Relaxed structures: P41212 TeO2(101) on P42/mnm MgSb2O6(100)

1 cell of TeO2(101) on 1 of MgSb2O6(100), with [010] along [010]; the film is strained by +3.1% and −2.6% in the plane and +0.6% along its normal. The learned potential PET-MAD placed the film on the substrate, for up to three pairs of terminations. DFT then relaxed up to 6 Å on each side of the interface, with the rest of the substrate held and the rest of the film rigid, and the same atoms of each slab alone.

The strained slab of P41212 TeO2(101) alone (40 O and 20 Te atoms), relaxed in r2SCAN+rVV10:
60
Lattice="4.6503 0 0 0 9.2538 0 0 0 33.6" pbc="T T F"
O 1.323 8.626 7.302
O 2.977 4.792 7.431
Te 2.206 6.918 7.391
O 1.853 2.052 7.817
Te 0.315 1.005 8.109
O 0.889 6.112 8.463
Te 2.559 3.733 8.906
O 3.277 7.597 8.86
O 4.124 2.679 9.1
O 0.637 0.342 9.858
Te 4.484 6.755 10.136
O 3.757 5.045 10.158
Te 2.153 0.736 11.307
O 1.586 2.519 11.464
O 2.922 7.235 11.469
O 1.168 5.206 11.985
Te 0.029 3.725 12.308
O 1.026 9.029 12.472
O 3.355 1.264 12.99
Te 2.369 6.558 13.148
O 3.472 5.047 13.463
O 0.591 3.094 14.012
O 3.935 7.696 13.964
Te 4.472 0.268 14.147
Te 2.148 3.388 15.384
O 2.92 0.556 15.522
O 1.601 5.212 15.56
O 1.138 7.865 16.084
Te 0.037 6.349 16.388
O 1.026 2.395 16.54
O 3.355 3.883 17.058
Te 2.369 9.178 17.215
O 3.472 7.667 17.531
O 3.935 1.062 18.032
O 0.591 5.714 18.08
Te 4.472 2.888 18.215
Te 2.148 6.008 19.451
O 2.92 3.175 19.59
O 1.601 7.831 19.628
O 1.138 1.231 20.151
Te 0.037 8.969 20.455
O 1.026 5.015 20.608
O 3.355 6.503 21.125
Te 2.369 2.544 21.283
O 3.504 1.058 21.62
O 3.929 3.751 22.124
O 0.596 8.277 22.133
Te 4.482 5.542 22.302
O 1.421 1.226 23.439
Te 2.166 8.771 23.472
O 2.958 5.937 23.739
O 1.849 3.567 24.526
Te 0.251 2.544 24.697
O 0.946 7.921 24.742
O 3.228 0.199 25.132
Te 2.645 5.27 25.5
O 4.21 4.249 25.782
O 0.665 1.468 26.173
Te 4.537 8.625 26.226
O 3.621 6.924 26.312
